Relaxed surfaces of Ni5Al4Sb2 (P-3m1)

Miller indices refer to the conventional cell with roughly a = 4.0 Å, c = 10.5 Å. A slab's termination, or an adsorbate's site, needn't be the most stable one. Unless it was free, the lattice is the bulk crystal's, which may come from another functional.

A (0001) slab with Cl added as an adsorbate (Al12ClNi15Sb6), relaxed in r2SCAN with the first 18 atoms held:
34
Lattice="0 6.9856 0 -6.0497 3.4928 0 0 0 23.0518" pbc="T T F"
Sb -4.033 2.329 5.893
Sb 0 2.329 5.893
Sb -2.017 5.821 5.893
Ni -2.017 1.164 7.075
Ni -4.033 4.657 7.075
Ni 0 4.657 7.075
Al 0 0 7.775
Al -2.017 3.493 7.775
Al -4.033 6.986 7.775
Ni -4.033 2.329 8.568
Ni 0 2.329 8.568
Ni -2.017 5.821 8.568
Al -2.017 1.164 9.484
Al -4.033 4.657 9.484
Al 0 4.657 9.484
Ni 0 0 10.276
Ni -2.017 3.493 10.276
Ni -4.033 6.986 10.276
Al -4.024 2.334 11.091
Al 0 2.318 11.091
Al -2.025 5.826 11.091
Ni 0 4.657 11.874
Ni -2.017 1.164 12.022
Ni -4.033 4.657 12.022
Al 0 0.006 12.773
Al -2.022 3.49 12.773
Al -4.028 6.982 12.773
Ni 0 2.353 13.546
Ni -1.995 5.809 13.546
Ni -4.054 9.302 13.546
Sb -2.017 1.164 14.693
Sb -4.033 4.657 14.693
Sb 0 4.657 14.655
Cl 0 4.657 17.087

A (0001) slab with Cl added as an adsorbate (Al12ClNi15Sb6), relaxed in r2SCAN with the first 18 atoms held:
34
Lattice="0 6.9856 0 -6.0497 3.4928 0 0 0 23.0518" pbc="T T F"
Sb -4.033 2.329 5.893
Sb 0 2.329 5.893
Sb -2.017 5.821 5.893
Ni -2.017 1.164 7.075
Ni -4.033 4.657 7.075
Ni 0 4.657 7.075
Al 0 0 7.775
Al -2.017 3.493 7.775
Al -4.033 6.986 7.775
Ni -4.033 2.329 8.568
Ni 0 2.329 8.568
Ni -2.017 5.821 8.568
Al -2.017 1.164 9.484
Al -4.033 4.657 9.484
Al 0 4.657 9.484
Ni 0 0 10.276
Ni -2.017 3.493 10.276
Ni -4.033 6.986 10.276
Al -4.036 2.33 11.069
Al 0 2.33 11.086
Al -2.018 5.821 11.086
Ni -2.039 1.177 11.979
Ni -4.021 4.661 11.977
Ni -6.047 8.137 11.977
Al -0.003 0.002 12.765
Al -2.015 3.5 12.793
Al -4.038 6.981 12.793
Ni -4.042 2.333 13.478
Ni -6.047 5.802 13.501
Ni -1.998 5.829 13.501
Sb -2.013 1.162 14.685
Sb -4.109 4.606 14.744
Sb -6.044 8.241 14.744
Cl -5.6 3.233 16.799
